Relaxed structures: P4/mbm Hf3Si2(110) on R-3m RbPrSe2(10-14)

5 cells of Hf3Si2(110) on 4 of RbPrSe2(10-14), with [1-10] along [20-2-1]; the film is strained by −3.9% and −4.9% in the plane and +3.1% along its normal. The learned potential PET-MAD placed the film on the substrate, for up to three pairs of terminations. DFT then relaxed up to 6 Å on each side of the interface, with the rest of the substrate held and the rest of the film rigid, and the same atoms of each slab alone.

The interface (90 Hf, 24 Pr, 24 Rb, 48 Se and 60 Si atoms), relaxed in r2SCAN+rVV10:
246
Lattice="0 9.3979 0 -17.5112 0 0 0 0 48" pbc="T T F"
Se -17.508 1.775 7.284
Se -13.13 1.775 7.284
Se -8.753 1.775 7.284
Se -4.375 1.775 7.284
Rb -15.316 8.479 7.348
Rb -10.939 8.479 7.348
Rb -6.561 8.479 7.348
Rb -2.183 8.479 7.348
Pr -15.323 3.685 7.666
Pr -10.945 3.685 7.666
Pr -6.567 3.685 7.666
Pr -2.19 3.685 7.666
Se -13.133 5.785 7.675
Se -8.755 5.785 7.675
Se -4.378 5.785 7.675
Se 0 5.785 7.675
Se -15.322 3.831 10.577
Se -10.945 3.831 10.577
Se -6.567 3.831 10.577
Se -2.189 3.831 10.577
Rb -13.132 1.173 10.678
Rb -8.754 1.173 10.678
Rb -4.377 1.173 10.678
Rb 0.001 1.173 10.678
Pr -13.135 5.929 10.669
Pr -8.757 5.929 10.669
Pr -4.379 5.929 10.669
Pr -0.002 5.929 10.669
Se -15.326 7.962 10.864
Se -10.949 7.962 10.864
Se -6.571 7.962 10.864
Se -2.193 7.962 10.864
Se -13.133 5.931 13.723
Se -8.756 5.931 13.723
Se -4.378 5.931 13.723
Se 0 5.931 13.723
Rb -15.322 3.28 13.915
Rb -10.944 3.28 13.915
Rb -6.567 3.28 13.915
Rb -2.189 3.28 13.915
Pr -15.322 7.979 13.915
Pr -10.944 7.979 13.915
Pr -6.567 7.979 13.915
Pr -2.189 7.979 13.915
Se -13.133 0.629 14.108
Se -8.756 0.629 14.108
Se -4.378 0.629 14.108
Se 0 0.629 14.108
Se -15.322 7.97 16.919
Se -10.944 7.97 16.919
Se -6.567 7.97 16.919
Se -2.189 7.97 16.919
Pr -13.133 0.62 17.112
Pr -8.756 0.62 17.112
Pr -4.378 0.62 17.112
Pr 0 0.62 17.112
Rb -13.133 5.319 17.112
Rb -8.756 5.319 17.112
Rb -4.378 5.319 17.112
Rb 0 5.319 17.112
Se -15.322 2.668 17.304
Se -10.944 2.668 17.304
Se -6.567 2.668 17.304
Se -2.189 2.668 17.304
Se -13.134 0.646 20.137
Se -8.74 0.663 20.145
Se -4.378 0.681 20.149
Se -0.017 0.663 20.145
Pr -15.339 2.665 20.298
Pr -10.93 2.664 20.297
Pr -6.557 2.695 20.32
Pr -2.199 2.695 20.32
Rb -6.558 7.463 20.341
Rb -2.198 7.461 20.332
Se -17.495 4.779 20.429
Se -13.134 4.786 20.366
Se -8.772 4.779 20.428
Rb -15.336 7.471 20.425
Rb -10.932 7.471 20.426
Se -4.379 4.78 20.467
Se -15.336 2.753 23.241
Se -10.934 2.752 23.24
Pr -13.134 4.753 23.242
Se -6.545 2.837 23.323
Se -2.212 2.839 23.324
Pr -8.726 4.872 23.346
Pr -0.032 4.876 23.349
Pr -4.378 4.947 23.398
Se -6.662 6.876 23.69
Se -2.102 6.879 23.673
Rb -13.134 0.171 23.896
Rb -8.741 0.161 23.987
Rb -0.018 0.161 23.987
Se -15.202 6.768 24.037
Se -11.063 6.767 24.037
Rb -4.378 0.13 24.062
Si -16.695 4.163 26.176
Si -13.127 4.181 26.154
Si -9.561 4.163 26.175
Si -6.121 4.19 26.158
Si -2.617 4.191 26.159
Hf -14.933 6.037 26.687
Hf -11.323 6.038 26.687
Hf -7.826 5.935 27.2
Hf -0.913 5.934 27.212
Si -13.127 0.715 27.349
Hf -14.88 2.631 27.333
Hf -11.374 2.631 27.335
Hf -4.37 5.908 27.255
Si -16.633 0.717 27.361
Si -9.62 0.717 27.362
Si -6.114 0.709 27.352
Si -2.627 0.709 27.352
Hf -7.856 2.618 27.413
Hf -4.37 2.62 27.383
Hf -0.886 2.618 27.416
Si -16.669 7.833 27.402
Si -13.128 7.807 27.381
Si -9.583 7.832 27.401
Si -6.093 7.835 27.394
Si -2.647 7.835 27.394
Si -16.614 4.355 28.547
Si -13.127 4.381 28.506
Si -9.637 4.356 28.546
Si -6.108 4.313 28.594
Si -2.633 4.312 28.596
Hf -14.876 8.981 29.104
Hf -11.376 8.98 29.103
Hf -7.864 8.985 29.121
Hf -4.37 8.988 29.133
Hf -0.877 8.985 29.122
Hf -16.612 1.963 29.895
Hf -13.126 1.97 29.876
Hf -9.64 1.964 29.894
Hf -6.114 1.952 29.909
Hf -2.628 1.952 29.91
Hf -6.115 6.646 29.917
Hf -2.626 6.646 29.917
Hf -16.623 6.651 29.905
Hf -13.126 6.656 29.896
Hf -9.63 6.652 29.904
Hf -14.866 4.304 30.626
Hf -11.387 4.304 30.625
Hf -7.883 4.306 30.621
Hf -0.858 4.306 30.621
Hf -4.371 4.304 30.653
Si -16.627 9.009 31.175
Si -13.126 9.013 31.173
Si -9.626 9.009 31.175
Si -6.125 9.004 31.185
Si -2.616 9.004 31.185
Hf -14.877 1.223 32.428
Hf -11.375 1.223 32.428
Hf -7.873 1.223 32.428
Hf -4.371 1.223 32.428
Hf -0.868 1.223 32.428
Si -16.628 3.141 32.429
Si -13.126 3.141 32.429
Si -9.624 3.141 32.429
Si -6.122 3.141 32.429
Si -2.619 3.141 32.429
Si -16.629 5.472 32.428
Si -13.126 5.472 32.428
Si -9.624 5.472 32.428
Si -6.122 5.472 32.428
Si -2.62 5.472 32.428
Hf -14.877 7.389 32.428
Hf -11.375 7.389 32.428
Hf -7.873 7.389 32.428
Hf -4.371 7.389 32.428
Hf -0.868 7.389 32.428
Si -16.628 9.005 33.69
Si -13.126 9.005 33.69
Si -9.624 9.005 33.69
Si -6.122 9.005 33.69
Si -2.619 9.005 33.69
Hf -14.877 4.306 34.194
Hf -11.375 4.306 34.194
Hf -7.873 4.306 34.194
Hf -4.37 4.306 34.194
Hf -0.868 4.306 34.194
Hf -16.629 1.956 34.976
Hf -13.127 1.956 34.976
Hf -9.624 1.956 34.976
Hf -6.122 1.956 34.976
Hf -2.62 1.956 34.976
Hf -16.628 6.655 34.976
Hf -13.126 6.655 34.976
Hf -9.624 6.655 34.976
Hf -6.122 6.655 34.976
Hf -2.62 6.655 34.976
Hf -14.877 9.006 35.736
Hf -11.374 9.006 35.736
Hf -7.872 9.006 35.736
Hf -4.37 9.006 35.736
Hf -0.868 9.006 35.736
Si -16.627 4.306 36.257
Si -13.125 4.306 36.257
Si -9.623 4.306 36.257
Si -6.121 4.306 36.257
Si -2.618 4.306 36.257
Si -16.628 0.778 37.486
Si -13.125 0.778 37.486
Si -9.623 0.778 37.486
Si -6.121 0.778 37.486
Si -2.619 0.778 37.486
Hf -14.877 2.681 37.511
Hf -11.375 2.681 37.511
Hf -7.872 2.681 37.511
Hf -4.37 2.681 37.511
Hf -0.868 2.681 37.511
Hf -14.877 5.932 37.511
Hf -11.375 5.932 37.511
Hf -7.873 5.932 37.511
Hf -4.371 5.932 37.511
Hf -0.868 5.932 37.511
Si -16.628 7.836 37.484
Si -13.125 7.836 37.484
Si -9.623 7.836 37.484
Si -6.121 7.836 37.484
Si -2.619 7.836 37.484
Si -16.629 4.306 38.752
Si -13.127 4.306 38.752
Si -9.625 4.306 38.752
Si -6.123 4.306 38.752
Si -2.62 4.306 38.752
Hf -14.878 9.005 39.163
Hf -11.376 9.005 39.163
Hf -7.874 9.005 39.163
Hf -4.371 9.005 39.163
Hf -0.869 9.005 39.163
Hf -16.628 1.91 40.073
Hf -13.126 1.91 40.073
Hf -9.624 1.91 40.073
Hf -6.122 1.91 40.073
Hf -2.619 1.91 40.073
Hf -16.63 6.706 40.071
Hf -13.128 6.706 40.071
Hf -9.626 6.706 40.071
Hf -6.123 6.706 40.071
Hf -2.621 6.706 40.071
Hf -14.879 4.311 40.712
Hf -11.377 4.311 40.712
Hf -7.874 4.311 40.712
Hf -4.372 4.311 40.712
Hf -0.87 4.311 40.712

The strained slab of P4/mbm Hf3Si2(110) alone (90 Hf and 60 Si atoms), relaxed in r2SCAN+rVV10:
150
Lattice="0 9.3979 0 -17.5112 0 0 0 0 28" pbc="T T F"
Si -16.628 4.341 6.721
Si -13.126 4.341 6.721
Si -9.624 4.341 6.721
Si -6.121 4.341 6.721
Si -2.619 4.341 6.721
Si -16.628 0.779 7.919
Si -13.126 0.779 7.919
Si -9.623 0.779 7.919
Si -6.121 0.779 7.919
Si -2.619 0.779 7.919
Hf -14.877 2.686 7.851
Hf -11.375 2.686 7.851
Hf -7.872 2.686 7.851
Hf -4.37 2.686 7.851
Hf -0.868 2.686 7.85
Hf -14.877 5.996 7.851
Hf -11.375 5.996 7.851
Hf -7.872 5.996 7.851
Hf -4.37 5.996 7.851
Hf -0.868 5.996 7.851
Si -16.628 7.903 7.918
Si -13.126 7.903 7.918
Si -9.623 7.903 7.918
Si -6.122 7.903 7.918
Si -2.619 7.903 7.918
Si -16.628 4.341 9.129
Si -13.126 4.341 9.13
Si -9.624 4.341 9.129
Si -6.121 4.341 9.129
Si -2.619 4.341 9.129
Hf -14.877 9.039 9.674
Hf -11.375 9.04 9.674
Hf -7.872 9.04 9.674
Hf -4.37 9.039 9.673
Hf -0.868 9.04 9.674
Hf -16.628 1.993 10.457
Hf -13.126 1.993 10.457
Hf -9.624 1.993 10.457
Hf -6.121 1.993 10.457
Hf -2.62 1.993 10.457
Hf -16.628 6.689 10.457
Hf -13.126 6.689 10.457
Hf -9.624 6.689 10.457
Hf -6.122 6.689 10.457
Hf -2.619 6.689 10.457
Hf -14.877 4.341 11.188
Hf -11.375 4.34 11.189
Hf -7.872 4.34 11.188
Hf -4.37 4.341 11.188
Hf -0.868 4.34 11.188
Si -16.628 9.039 11.733
Si -13.126 9.039 11.733
Si -9.624 9.039 11.733
Si -6.121 9.039 11.733
Si -2.619 9.039 11.733
Hf -14.877 1.258 12.985
Hf -11.374 1.258 12.985
Hf -7.872 1.258 12.985
Hf -4.37 1.258 12.985
Hf -0.868 1.258 12.985
Si -16.628 3.176 12.986
Si -13.126 3.176 12.986
Si -9.623 3.176 12.986
Si -6.121 3.176 12.986
Si -2.619 3.176 12.986
Si -16.628 5.507 12.986
Si -13.126 5.507 12.986
Si -9.623 5.507 12.986
Si -6.121 5.507 12.986
Si -2.619 5.507 12.986
Hf -14.877 7.424 12.986
Hf -11.374 7.424 12.986
Hf -7.872 7.424 12.986
Hf -4.37 7.424 12.986
Hf -0.868 7.424 12.986
Si -16.628 9.039 14.248
Si -13.126 9.039 14.248
Si -9.623 9.039 14.248
Si -6.121 9.039 14.248
Si -2.619 9.039 14.248
Hf -14.877 4.341 14.752
Hf -11.374 4.341 14.752
Hf -7.872 4.341 14.752
Hf -4.37 4.341 14.752
Hf -0.868 4.341 14.752
Hf -16.628 1.991 15.534
Hf -13.126 1.991 15.534
Hf -9.624 1.991 15.534
Hf -6.121 1.991 15.534
Hf -2.619 1.991 15.534
Hf -16.628 6.69 15.533
Hf -13.126 6.69 15.533
Hf -9.623 6.69 15.533
Hf -6.121 6.69 15.533
Hf -2.619 6.69 15.533
Hf -14.876 9.041 16.294
Hf -11.374 9.041 16.294
Hf -7.872 9.041 16.294
Hf -4.369 9.041 16.294
Hf -0.867 9.041 16.294
Si -16.627 4.341 16.815
Si -13.124 4.341 16.815
Si -9.622 4.341 16.815
Si -6.12 4.341 16.815
Si -2.618 4.341 16.815
Si -16.627 0.812 18.044
Si -13.125 0.812 18.044
Si -9.623 0.812 18.044
Si -6.12 0.812 18.044
Si -2.618 0.812 18.044
Si -16.627 7.871 18.041
Si -13.125 7.871 18.041
Si -9.623 7.871 18.041
Si -6.12 7.871 18.041
Si -2.618 7.871 18.041
Hf -14.876 2.716 18.069
Hf -11.374 2.716 18.069
Hf -7.872 2.716 18.069
Hf -4.37 2.716 18.069
Hf -0.867 2.716 18.069
Hf -14.877 5.967 18.069
Hf -11.375 5.967 18.069
Hf -7.872 5.967 18.069
Hf -4.37 5.967 18.069
Hf -0.868 5.967 18.069
Si -16.629 4.341 19.309
Si -13.127 4.341 19.309
Si -9.624 4.341 19.309
Si -6.122 4.341 19.309
Si -2.62 4.341 19.309
Hf -14.878 9.04 19.721
Hf -11.375 9.04 19.721
Hf -7.873 9.04 19.721
Hf -4.371 9.04 19.721
Hf -0.869 9.04 19.721
Hf -16.628 1.945 20.631
Hf -13.126 1.945 20.631
Hf -9.623 1.945 20.631
Hf -6.121 1.945 20.631
Hf -2.619 1.945 20.631
Hf -16.63 6.741 20.629
Hf -13.127 6.741 20.629
Hf -9.625 6.741 20.629
Hf -6.123 6.741 20.629
Hf -2.62 6.741 20.629
Hf -14.878 4.346 21.27
Hf -11.376 4.346 21.27
Hf -7.874 4.346 21.27
Hf -4.371 4.346 21.27
Hf -0.869 4.346 21.27
